Relaxed surfaces of GeAl4SSe3 (P1)

Miller indices refer to the conventional cell with roughly a = 6.8 Å, b = 6.8 Å, c = 5.5 Å, alpha = 65.8°, beta = 65.8°, gamma = 80.3°. A slab's termination, or an adsorbate's site, needn't be the most stable one. Unless it was free, the lattice is the bulk crystal's, which may come from another functional.

A (010) slab (12 Al, 3 Ge, 3 S and 9 Se atoms), relaxed in r2SCAN+rVV10 with the first 13 atoms held:
27
Lattice="5.5529 0 0 2.7344 6.1584 0 0 0 31.3749" pbc="T T F"
Al 4.201 5.538 11.313
Se 2.803 1.3 12.022
Se 2.789 4.798 13.157
Al 4.239 0.543 13.839
Se 5.58 2.511 14.385
Al 4.118 4.302 15.151
Ge 5.565 6.145 15.707
Al 1.443 1.864 16.277
S 2.745 3.667 16.913
Al 7.031 5.52 17.51
Se 5.633 1.282 18.218
Se 5.619 4.78 19.353
Al 1.517 0.525 20.036
Se 5.608 4.849 6.883
Al 1.72 0.332 8.012
Se 2.778 2.498 8.189
Al 6.793 4.289 8.859
Ge 8.215 6.144 9.525
Al 4.192 1.928 10.107
S 5.501 3.698 10.739
Se 2.899 2.474 20.552
Al 6.987 4.229 21.311
Ge 2.77 6.147 21.898
Al 4.219 1.876 22.575
S 5.6 3.688 23.086
Al 4.614 5.751 23.341
Se 2.981 1.261 24.497

A (100) slab (12 Al, 3 Ge, 3 S and 9 Se atoms), relaxed in r2SCAN+rVV10 with the first 13 atoms held:
27
Lattice="5.5529 0 0 -2.7229 6.1967 0 0 0 31.2317" pbc="T T F"
Al 1.384 5.669 11.325
S 2.733 1.236 11.955
Se 2.845 4.908 13.118
Al 1.431 0.606 13.76
Se 0.068 2.548 14.336
Al 1.505 4.368 15.088
Ge 2.819 0.041 15.639
Al 4.285 1.845 16.259
Se 2.873 3.691 16.993
Al -1.351 5.687 17.484
S -0.001 1.254 18.113
Se 0.111 4.926 19.277
Al 4.25 0.623 19.919
Se -0.044 4.894 6.866
Al 3.833 0.347 7.992
Se 2.766 2.505 8.175
Al -1.261 4.318 8.816
Ge -2.646 6.194 9.496
Al 1.433 1.883 10.131
Se 0.012 3.695 10.848
Se 2.847 2.554 20.462
Al -1.263 4.335 21.218
Ge 0.156 0.076 21.784
Al 1.584 1.905 22.498
Se 0.099 3.746 23.171
Al 1.154 5.924 23.252
S 2.79 1.311 24.273

A (001) slab (12 Al, 3 Ge, 3 S and 9 Se atoms), relaxed in r2SCAN+rVV10 with the first 9 atoms held:
27
Lattice="6.7727 0 0 -1.194 6.7069 0 0 0 27.2366" pbc="T T F"
Se 2.377 1.583 11.625
Al 2.187 6.064 11.788
Se 4.424 6.548 12.62
Al 5.601 4.41 12.837
Ge 1.113 4.753 13.499
Al 2.292 2.677 13.801
S 4.503 3.083 14.381
Se 1.101 1.252 15.391
Al 1.193 5.9 15.611
Se 3.482 1.402 6.929
Se 0.305 3.613 6.898
Al 1.245 1.604 7.542
Al 3.238 6.627 8.392
Ge -1.167 6.665 8.798
Al 0.032 4.576 9.011
S 2.225 5.083 9.721
Se 5.609 3.203 10.693
Al 0.066 1.113 10.936
Al 4.51 4.137 16.42
Se 3.372 6.338 16.668
Se -0.037 4.608 17.281
Al 1.095 2.425 17.551
Ge 3.398 2.889 18.142
Al 2.989 5.106 18.873
S 0.218 1.235 19.188
Al 4.822 1.308 19.21
Se 2.639 6.46 20.658

A (111) slab (12 Al, 3 Ge, 3 S and 9 Se atoms), relaxed in r2SCAN+rVV10 with the first 9 atoms held:
27
Lattice="6.7381 0 0 -1.1213 6.675 0 0 0 27.3809" pbc="T T F"
Se 5.545 3.192 11.671
Al 4.46 5.369 11.887
S 2.284 4.949 12.549
Al 2.267 0.281 12.82
Ge 5.613 6.653 13.56
Al 5.653 2.107 13.851
Se 3.311 1.759 14.45
Se 0.1 3.493 15.475
Al 5.589 5.572 15.709
Se 0.882 1.201 6.882
S 4.46 3.311 7.077
Al -0.147 3.143 7.581
Al 3.483 4.733 8.381
Ge 1.122 4.773 8.805
Al 1.151 0.244 9.001
Se 4.436 6.476 9.728
Se 2.308 1.582 10.735
Al 1.114 3.695 10.982
Al 3.324 0.561 16.556
Se 3.42 5.081 16.777
S 1.157 0.174 17.241
Al 0.077 2.227 17.588
Ge 4.51 1.803 18.232
Al 3.807 6.278 18.982
Al 3.184 3.383 19.402
Se 0.892 3.493 19.387
Se 4.191 4.968 20.799
